Relaxed surfaces of Zr3SiN (Cmcm)

Miller indices refer to the conventional cell with roughly a = 3.4 Å, b = 11.1 Å, c = 8.7 Å. A slab's termination, or an adsorbate's site, needn't be the most stable one. Unless it was free, the lattice is the bulk crystal's, which may come from another functional.

A (010) slab (4 N, 4 Si and 12 Zr atoms), relaxed in r2SCAN:
20
Lattice="3.4729 0 0 0 8.6036 0 0 0 26.1955" pbc="T T F"
Si 0 6.453 7.735
Zr 1.736 4.775 8.897
Zr 1.736 8.13 8.897
Zr 0 2.151 9.854
N 0 0.02 10.308
N 0 4.282 10.308
Zr 0 6.453 10.932
Zr 1.736 0.446 11.814
Zr 1.736 3.856 11.814
Si 0 2.151 13.111
Si 1.736 6.453 13.084
Zr 0 4.747 14.382
Zr 0 8.158 14.382
Zr 1.736 2.151 15.263
N 1.736 4.322 15.887
N 1.736 8.583 15.887
Zr 1.736 6.453 16.341
Zr 0 0.473 17.298
Zr 0 3.829 17.298
Si 1.736 2.151 18.46

A (010) slab with H added as an adsorbate (1 H, 8 N, 8 Si and 24 Zr atoms), relaxed in r2SCAN with the first 22 atoms held:
41
Lattice="6.9457 0 0 0 8.6036 0 0 0 26.1955" pbc="T T F"
Si 0 6.453 6.485
Si 3.473 6.453 6.485
Zr 1.736 4.775 7.647
Zr 5.209 4.775 7.647
Zr 1.736 8.13 7.647
Zr 5.209 8.13 7.647
Zr 0 2.151 8.604
Zr 3.473 2.151 8.604
N 0 0.02 9.058
N 3.473 0.02 9.058
N 0 4.282 9.058
N 3.473 4.282 9.058
Zr 0 6.453 9.682
Zr 3.473 6.453 9.682
Zr 1.736 0.446 10.564
Zr 5.209 0.446 10.564
Zr 1.736 3.856 10.564
Zr 5.209 3.856 10.564
Si 1.736 6.453 11.834
Si 5.209 6.453 11.834
Si 0 2.151 11.861
Si 3.473 2.151 11.861
Zr 0 4.745 13.123
Zr 0 8.152 13.14
Zr 3.473 8.158 13.137
Zr 3.473 4.756 13.156
Zr 1.741 2.15 14.006
Zr 5.205 2.15 14.006
N 1.728 4.314 14.64
N 5.217 4.314 14.64
N 1.741 8.579 14.63
N 5.205 8.579 14.63
Zr 1.695 6.449 15.138
Zr 5.251 6.449 15.138
Zr 3.473 0.442 16.037
Zr 0 0.508 16.029
Zr 3.473 3.842 16.042
Zr 0 3.808 16.051
H 0 5.924 16.346
Si 1.767 2.145 17.202
Si 5.179 2.145 17.202
